RbAg2AuS2 (C2/c)

RbAg2AuS2 was derived from RbAg2AuS2 (C2/m; itself a constructed crystal) by rearranging the Ag and Au atoms into a pattern of space group C2/c.

We optimised the atoms and lattice with plane-wave HSE06 in VASP, keeping the symmetry. We then ran r2SCAN-L (VASP) on the result. For comparison we relaxed it with r2SCAN (VASP) and the machine-learned potential MACE-MPA-0.

Computing times, on virtual CPUs of a shared Intel Xeon server
Method | k-points | One run
HSE06 (VASP) | 3×3×2 | 9.4 min on 16 CPUs
r2SCAN (VASP) | 5×5×3 | 4.8 min on 2 CPUs
r2SCAN-L (VASP) | 5×5×3 | 30 min on 2 CPUs
r2SCANh (VASP) | 3×3×1 | 2.9 min on 6 CPUs
MACE-MPA-0 | n/a | under 1 s on 1 CPU
One run is the wall time to compute the 12-atom cell from scratch, at fixed geometry with those k-points, plus any analysis of its bands, orbitals and charges, which differs between methods. Semilocal runs correct the energies, forces and stresses of HSE06 (VASP) for a coarse k-mesh, and a single run's time leaves them out.

The formation energy's elemental references include the S8 molecule. r2SCAN-L is an orbital-free form of r2SCAN, which takes the density's Laplacian in place of the kinetic energy density. r2SCAN-L typically makes a semiconductor's gap 0.8 eV too narrow. The HSE06 k-mesh is coarse, which can put its gap about 0.05 eV off.

The crystal is monoclinic (C2/c). Its primitive cell in extended XYZ format, in Å:
12
Lattice="-0.1225 -5.9566 -0.0261 -5.1492 2.997 0.0155 0.0513 -0.0487 -11.9594" pbc="T T T"
S -1.662 -3.021 -10.604
S -1.778 -3.047 -4.624
S -3.476 -0.012 -7.346
S -3.411 0.063 -1.366
Rb -5.249 -2.963 -0.011
Rb -5.212 -2.981 -5.99
Ag -2.569 -1.516 -8.975
Ag -2.595 -1.492 -2.995
Ag -2.63 -4.495 -8.988
Ag -5.169 0.006 -2.987
Au -2.656 -4.47 -3.008
Au -5.144 -0.018 -8.967

Property | HSE06 | r2SCAN | MACE-MPA-0 | r2SCAN-L
Band gap (eV) | 2.79 | 1.98 | n/a | 2.09
Formation energy (eV/atom) | −0.524 | −0.537 | −0.458 | n/a
Volume per atom (Å³) | 30.93 | 28.39 | 30.89 | n/a
Bulk modulus (GPa) | n/a | n/a | 11 | n/a
Harmonic-mean electron mass (m_e) | n/a | 0.432 | n/a | 0.444
Harmonic-mean hole mass (m_e) | n/a | 0.55 | n/a | 0.65

In HSE06 the gap is nearly direct in this ordered cell; the valence edge is mainly S p, Ag d and Au d.

At 0 K, MACE-MPA-0 finds no imaginary vibration in a supercell of 48 atoms.